Relaxed structures: Pm-3m PdCu3(111) on Fm-3m Cu(111)

1 cell of PdCu3(111) on 4 of Cu(111), with [1-10] along [10-1]; the film is strained by −2.6% and −2.6% in the plane and +1.9% along its normal. The learned potential PET-MAD placed the film on the substrate, for up to three pairs of terminations. DFT then relaxed up to 6 Å on each side of the interface, with the rest of the substrate held and the rest of the film rigid, and the same atoms of each slab alone.

The interface (42 Cu and 6 Pd atoms), relaxed in r2SCAN+rVV10:
48
Lattice="5.0479 0 0 -2.5239 4.3716 0 0 0 36" pbc="T T F"
Cu 1.262 0.724 6.539
Cu 3.787 0.724 6.539
Cu 0.001 2.909 6.539
Cu 2.525 2.909 6.539
Cu 0 1.452 8.566
Cu 2.524 1.452 8.566
Cu -1.262 3.638 8.566
Cu 1.262 3.638 8.566
Cu 0.005 0.002 10.599
Cu 2.529 0.002 10.599
Cu -1.257 2.188 10.599
Cu 1.267 2.188 10.599
Cu 3.796 0.727 12.645
Cu 0.009 2.912 12.645
Cu 2.535 2.911 12.645
Cu 1.273 0.726 12.651
Cu 0.019 1.448 14.703
Cu 2.549 1.448 14.703
Cu -1.24 3.63 14.702
Cu 1.284 3.632 14.691
Cu 1.285 2.185 16.738
Cu -2.511 4.352 16.738
Cu 0.035 4.352 16.734
Cu -1.237 2.172 16.767
Cu 3.807 0.728 18.834
Cu 0.011 2.896 18.835
Cu 2.554 2.896 18.834
Pd 1.283 0.716 18.861
Cu 2.541 1.449 20.994
Cu 0.012 1.45 20.993
Cu -1.246 3.632 20.994
Pd 1.277 3.634 20.979
Pd -1.258 2.183 23.139
Cu 1.266 2.183 23.133
Cu -2.519 4.369 23.134
Cu 0.005 4.369 23.134
Pd 1.261 0.73 25.291
Cu 3.784 0.73 25.279
Cu -0.002 2.916 25.28
Cu 2.52 2.917 25.278
Cu -0.009 1.464 27.412
Cu 2.526 1.464 27.413
Cu -1.265 3.639 27.412
Pd 1.259 3.647 27.404
Cu 0.013 0.013 29.52
Cu 2.505 0.013 29.519
Cu 1.26 2.171 29.521
Pd -1.264 2.188 29.569

The strained slab of Pm-3m PdCu3(111) alone (18 Cu and 6 Pd atoms), relaxed in r2SCAN+rVV10:
24
Lattice="5.0479 0 0 -2.5239 4.3716 0 0 0 24" pbc="T T F"
Pd 1.286 0.711 6.607
Cu 3.81 0.731 6.665
Cu 0.007 2.887 6.666
Cu 2.566 2.887 6.663
Cu 0.023 1.441 8.775
Cu 2.537 1.44 8.773
Cu -1.243 3.636 8.773
Pd 1.282 3.629 8.79
Pd -1.255 2.181 10.912
Cu 1.269 2.179 10.923
Cu -2.516 4.367 10.923
Cu 0.007 4.366 10.921
Pd 1.267 0.727 13.072
Cu 3.79 0.726 13.061
Cu 0.004 2.912 13.061
Cu 2.526 2.913 13.06
Cu -0.003 1.461 15.193
Cu 2.532 1.46 15.194
Cu -1.259 3.635 15.193
Pd 1.266 3.643 15.185
Cu 0.02 0.009 17.301
Cu 2.511 0.009 17.3
Pd -1.258 2.185 17.35
Cu 1.266 2.167 17.302
